Relaxed structures: Pnma CaZrO3(010) on P4mm PbTiO3(100)

1 cell of CaZrO3(010) on 2 of PbTiO3(100), with [001] along [011]; the film is strained by +3.6% and −3.2% in the plane and +0.0% along its normal. The learned potential PET-MAD placed the film on the substrate, for up to three pairs of terminations. DFT then relaxed up to 6 Å on each side of the interface, with the rest of the substrate held and the rest of the film rigid, and the same atoms of each slab alone.

The interface (10 Ca, 60 O, 10 Pb, 10 Ti and 10 Zr atoms), relaxed in r2SCAN+rVV10:
100
Lattice="3.8953 4.1329 0 -3.8953 4.1329 0 0 0 51.2" pbc="T T F"
O -1.95 2.581 6.667
O 1.945 2.581 6.667
Pb 0.01 3.959 6.678
Pb 0.01 8.092 6.678
Ti -1.944 2.214 8.514
Ti 1.952 2.214 8.514
O -0.002 2.579 8.546
O -1.954 4.572 8.527
O 1.941 4.572 8.527
O -0.002 6.712 8.546
O -1.951 2.558 10.518
O 1.944 2.558 10.518
Pb 0.008 4.118 10.542
Pb 0.008 8.251 10.542
Ti -1.948 2.231 12.452
Ti 1.948 2.231 12.452
O 0 2.542 12.452
O -1.948 4.576 12.452
O 1.948 4.576 12.452
O 0 6.676 12.452
Pb 0 0.016 14.4
O -1.948 2.542 14.4
O 1.948 2.542 14.4
Pb 0 4.149 14.4
Ti -1.948 2.231 16.348
Ti 1.948 2.231 16.348
O 0 2.542 16.348
O -1.948 4.576 16.348
O 1.948 4.576 16.348
O 0 6.676 16.348
Pb 0 0.016 18.295
O -1.948 2.542 18.295
O 1.948 2.542 18.295
Pb 0 4.149 18.295
Ti -1.948 2.217 20.248
O 1.951 4.576 20.204
O 0.002 6.682 20.187
Ti 1.969 2.244 20.251
O -0.004 2.548 20.288
O -1.958 4.594 20.284
Pb 0.04 4.166 22.134
O -2.067 2.468 22.189
O 2.032 2.605 22.182
Pb -3.837 4.155 22.152
O 0.01 2.642 23.933
O -2.065 4.545 24.006
Ti 1.995 2.187 24.146
Ti -1.839 2.26 24.173
O 2.129 4.596 24.419
O -0.008 6.471 24.377
Ca -3.695 4.256 25.927
Ca 0.179 4.254 25.857
O 1.503 2.192 25.986
O -1.702 2.823 25.989
O 0.036 5.883 27.524
O 2.478 4.379 27.626
Zr -1.942 2.308 28.013
Zr 2.02 2.369 28.005
O -2.289 4.366 28.373
O 0.046 2.698 28.469
Ca -0.216 4.506 29.95
Ca -0.11 0.485 29.956
O 1.696 5.858 29.987
O -1.284 6.708 29.983
O 0.047 2.763 31.487
O -2.293 4.394 31.559
Zr -1.903 2.328 31.975
Zr 1.993 2.328 31.976
O 2.38 4.394 32.393
O 0.043 6.026 32.465
O 1.396 2.077 33.974
O -1.628 2.919 33.974
Ca -3.694 4.182 33.974
Ca 0.293 4.26 33.973
O 0.044 6.025 35.483
O 2.382 4.394 35.556
Zr -1.902 2.327 35.973
Zr 1.994 2.328 35.974
O -2.29 4.394 36.392
O 0.048 2.758 36.465
Ca -0.111 0.477 37.971
Ca -0.203 4.528 37.971
O 1.718 5.869 37.972
O -1.303 6.712 37.972
O 0.047 2.763 39.482
O -2.293 4.394 39.554
Zr -1.909 2.339 39.956
Zr 1.983 2.364 39.962
O 2.372 4.404 40.362
O 0.037 6.084 40.531
O 1.349 2.119 41.964
O -1.533 2.863 41.955
Ca -3.746 4.152 42.065
Ca 0.277 4.384 42.094
O 2.207 4.452 43.489
O 0.033 6.263 43.594
Zr 1.892 2.234 43.876
Zr -1.786 2.373 43.869
O -2.274 4.409 44.07
O 0.052 2.737 44.546

The strained slab of Pnma CaZrO3(010) alone (10 Ca, 30 O and 10 Zr atoms), relaxed in r2SCAN+rVV10:
50
Lattice="3.8953 4.1329 0 -3.8953 4.1329 0 0 0 32" pbc="T T F"
O 1.434 2.155 6.737
O -1.749 2.925 6.739
Ca 0.158 4.042 6.934
Ca -3.507 4.339 6.909
O 2.452 4.399 8.289
O 0.03 5.889 8.275
Zr -1.92 2.29 8.669
Zr 2.014 2.331 8.682
O 0.031 2.864 9.098
O -2.39 4.41 9.07
Ca -0.13 0.454 10.728
Ca -0.2 4.537 10.701
O 1.724 5.875 10.706
O -1.307 6.713 10.708
O 0.05 2.768 12.207
O -2.29 4.399 12.279
Zr -1.9 2.333 12.695
Zr 1.996 2.333 12.695
O 2.383 4.399 13.113
O 0.046 6.031 13.184
O 1.399 2.082 14.694
O -1.625 2.924 14.694
Ca -3.691 4.187 14.694
Ca 0.296 4.265 14.693
O 0.047 6.03 16.203
O 2.385 4.399 16.276
Zr -1.899 2.332 16.693
Zr 1.997 2.333 16.693
O -2.287 4.399 17.111
O 0.051 2.763 17.185
Ca -0.108 0.482 18.691
Ca -0.199 4.533 18.691
O 1.721 5.874 18.692
O -1.3 6.717 18.692
O 0.05 2.768 20.202
O -2.29 4.399 20.274
Zr -1.906 2.344 20.675
Zr 1.986 2.369 20.681
O 2.376 4.409 21.082
O 0.04 6.089 21.251
O 1.352 2.124 22.684
O -1.53 2.868 22.675
Ca -3.743 4.157 22.784
Ca 0.28 4.388 22.814
O 2.21 4.457 24.208
O 0.036 6.268 24.313
Zr 1.895 2.239 24.596
Zr -1.783 2.378 24.589
O -2.271 4.414 24.79
O 0.055 2.742 25.266

The interface (10 Ca, 60 O, 10 Pb, 10 Ti and 10 Zr atoms), relaxed in r2SCAN+rVV10:
100
Lattice="3.8953 4.1329 0 -3.8953 4.1329 0 0 0 51.2" pbc="T T F"
O -1.95 2.581 6.869
O 1.945 2.581 6.869
Pb 0.01 3.959 6.881
Pb 0.01 8.092 6.881
Ti -1.944 2.214 8.717
Ti 1.952 2.214 8.717
O -0.002 2.579 8.749
O -1.954 4.572 8.73
O 1.941 4.572 8.73
O -0.002 6.712 8.749
O -1.951 2.558 10.721
O 1.944 2.558 10.721
Pb 0.008 4.118 10.745
Pb 0.008 8.251 10.745
Ti -1.948 2.231 12.655
Ti 1.948 2.231 12.655
O 0 2.542 12.655
O -1.948 4.576 12.655
O 1.948 4.576 12.655
O 0 6.676 12.655
Pb 0 0.016 14.603
O -1.948 2.542 14.603
O 1.948 2.542 14.603
Pb 0 4.149 14.603
Ti -1.948 2.231 16.55
Ti 1.948 2.231 16.55
O 0 2.542 16.55
O -1.948 4.576 16.55
O 1.948 4.576 16.55
O 0 6.676 16.55
Pb 0 0.016 18.498
O -1.948 2.542 18.498
O 1.948 2.542 18.498
Pb 0 4.149 18.498
Ti -1.982 2.235 20.446
Ti 1.935 2.224 20.435
O -1.94 4.58 20.392
O 0.002 6.679 20.363
O 0.006 2.513 20.494
O 1.931 4.586 20.492
O 2.175 2.413 22.407
O -2.064 2.627 22.4
Pb -0.133 4.222 22.363
Pb 3.837 4.183 22.372
O 0.025 2.287 23.983
O 1.733 4.568 24.05
Ti -1.992 2.156 24.326
Ti 1.831 2.296 24.31
O -1.497 4.686 24.589
O 0.088 7.064 24.602
O -1.253 1.868 26.127
O 1.482 3.075 26.099
Zr 3.421 3.996 26.425
Zr -0.458 4.039 26.456
O -0.212 5.908 27.044
O -2.488 4.187 27.052
Ca 1.698 2.002 28.38
O -0.211 3.36 28.38
O 2.798 4.186 28.369
Ca 1.615 6.257 28.41
O -2.446 4.392 29.925
O -0.096 6.023 30.026
Zr 3.4 3.945 30.398
Zr -0.497 3.961 30.4
O -0.884 1.888 30.799
O 1.452 3.529 30.891
Ca 1.196 1.755 32.385
O -0.778 4.548 32.386
Ca 1.287 5.807 32.386
O 0.096 7.838 32.386
O 1.445 3.521 33.896
O -0.894 1.889 33.968
Zr -0.504 3.956 34.384
Zr 3.392 3.956 34.385
O -0.116 6.023 34.802
O -2.453 4.391 34.874
Ca 1.692 2.024 36.383
O -0.229 3.365 36.383
O 2.795 4.207 36.384
Ca 1.6 6.235 36.383
O -2.453 4.392 37.893
O -0.115 6.023 37.965
Zr -0.504 3.956 38.382
Zr 3.393 3.956 38.383
O -0.891 1.89 38.801
O 1.447 3.526 38.874
Ca 1.264 5.84 40.347
Ca 1.199 1.744 40.369
O -0.773 4.55 40.365
O 0.092 7.845 40.363
O -1.002 1.866 42.008
O 1.424 3.397 41.985
Zr -0.523 3.992 42.411
Zr 3.403 3.951 42.396
O -2.472 4.506 42.806
O -0.051 6.011 42.786
Ca 1.546 2.234 44.145
Ca 1.78 6.075 44.169
O -0.354 3.354 44.341
O 2.826 4.123 44.343

The strained slab of Pnma CaZrO3(010) alone (10 Ca, 30 O and 10 Zr atoms), relaxed in r2SCAN+rVV10:
50
Lattice="3.8953 4.1329 0 -3.8953 4.1329 0 0 0 32" pbc="T T F"
O 1.476 3.566 6.702
O -0.816 1.861 7.23
Zr -0.36 3.899 7.412
Zr 3.311 4.025 7.407
O -2.437 4.121 7.686
O -0.281 5.959 7.797
Ca 1.693 1.868 9.167
Ca 1.569 6.265 9.21
O -0.091 3.431 9.325
O 2.762 4.156 9.316
O -2.436 4.308 10.743
O -0.116 6.012 10.916
Zr -0.485 3.941 11.329
Zr 3.397 3.914 11.32
O -0.823 1.881 11.73
O 1.465 3.579 11.878
Ca 1.21 1.754 13.304
O -0.765 4.546 13.304
Ca 1.301 5.806 13.304
O 0.109 7.836 13.304
O 1.459 3.519 14.815
O -0.881 1.888 14.886
Zr -0.491 3.955 15.303
Zr 3.405 3.955 15.303
O -0.103 6.021 15.721
O -2.44 4.389 15.792
Ca 1.705 2.023 17.301
O -0.216 3.363 17.302
O 2.808 4.206 17.302
Ca 1.613 6.234 17.301
O -2.439 4.39 18.811
O -0.101 6.021 18.883
Zr -0.49 3.955 19.3
Zr 3.406 3.955 19.301
O -0.877 1.889 19.719
O 1.46 3.524 19.793
Ca 1.213 1.743 21.288
O -0.76 4.548 21.283
Ca 1.277 5.839 21.265
O 0.106 7.843 21.281
O -0.988 1.865 22.927
O 1.437 3.396 22.904
Zr 3.417 3.95 23.314
Zr -0.509 3.991 23.329
O -2.458 4.505 23.725
O -0.037 6.01 23.705
Ca 1.559 2.232 25.063
Ca 1.794 6.074 25.087
O -0.34 3.353 25.26
O 2.839 4.122 25.261

The interface (10 Ca, 60 O, 10 Pb, 10 Ti and 10 Zr atoms), relaxed in r2SCAN+rVV10:
100
Lattice="3.8953 4.1329 0 -3.8953 4.1329 0 0 0 51.2" pbc="T T F"
O 0.003 2.51 6.781
O 0.003 6.643 6.781
O -1.947 4.601 6.891
O 1.948 4.601 6.891
Ti -1.95 2.236 6.97
Ti 1.945 2.236 6.97
Pb 0 0.076 8.634
Pb 0 4.209 8.634
O -1.948 2.512 8.779
O 1.948 2.512 8.779
O 0.001 2.549 10.742
O -1.949 4.594 10.745
O 1.946 4.594 10.745
O 0.001 6.682 10.742
Ti -1.954 2.227 10.765
Ti 1.941 2.227 10.765
Pb 0 0.016 12.678
O -1.948 2.542 12.678
O 1.948 2.542 12.678
Pb 0 4.149 12.678
Ti -1.948 2.231 14.626
Ti 1.948 2.231 14.626
O 0 2.542 14.626
O -1.948 4.576 14.626
O 1.948 4.576 14.626
O 0 6.676 14.626
Pb 0 0.016 16.574
O -1.948 2.542 16.574
O 1.948 2.542 16.574
Pb 0 4.149 16.574
Ti -1.948 2.231 18.521
Ti 1.948 2.231 18.521
O 0 2.542 18.521
O -1.948 4.576 18.521
O 1.948 4.576 18.521
O 0 6.676 18.521
Pb -3.876 4.145 20.447
Pb 0.011 4.135 20.447
O 1.911 2.537 20.462
O -1.922 2.563 20.461
O 0.002 6.664 22.324
Ti -1.944 2.212 22.419
Ti 1.987 2.26 22.43
O 1.943 4.57 22.359
O -0.01 2.553 22.481
O -1.976 4.599 22.474
Pb -3.782 4.232 24.304
Pb 0.047 4.209 24.279
O -2.09 2.438 24.357
O 2.048 2.587 24.355
O 0.028 2.971 26.25
O -2.409 4.435 26.294
Zr -1.87 2.302 26.519
Zr 1.952 2.26 26.504
O 2.322 4.443 26.855
O 0.02 6.168 26.931
Ca -3.701 4.175 28.449
Ca 0.255 4.26 28.415
O 1.387 2.097 28.482
O -1.643 2.88 28.487
O 0.02 5.998 29.966
O 2.372 4.377 30.058
Zr -1.931 2.309 30.483
Zr 1.975 2.328 30.479
O -2.31 4.375 30.884
O 0.025 2.724 30.985
Ca -0.135 0.456 32.468
Ca -0.226 4.507 32.468
O 1.695 5.848 32.468
O -1.327 6.691 32.468
O 0.023 2.742 33.979
O -2.317 4.373 34.051
Zr -1.927 2.306 34.467
Zr 1.969 2.307 34.467
O 2.357 4.373 34.885
O 0.02 6.005 34.956
O 1.372 2.055 36.466
O -1.652 2.898 36.466
Ca -3.718 4.161 36.465
Ca 0.269 4.239 36.465
O 2.358 4.373 38.047
O 0.02 6.004 37.975
Zr -1.926 2.306 38.465
Zr 1.97 2.306 38.465
O -2.314 4.372 38.883
O 0.024 2.737 38.957
Ca -0.159 0.422 40.429
O 1.7 5.846 40.447
O -1.33 6.684 40.445
Ca -0.223 4.519 40.452
O 0.001 2.865 42.068
O -2.424 4.396 42.091
Zr -1.945 2.27 42.493
Zr 1.981 2.312 42.479
O 2.422 4.385 42.869
O 0.001 5.889 42.889
Ca 0.123 4.029 44.227
Ca -3.538 4.32 44.251
O 1.403 2.14 44.425
O -1.776 2.908 44.424
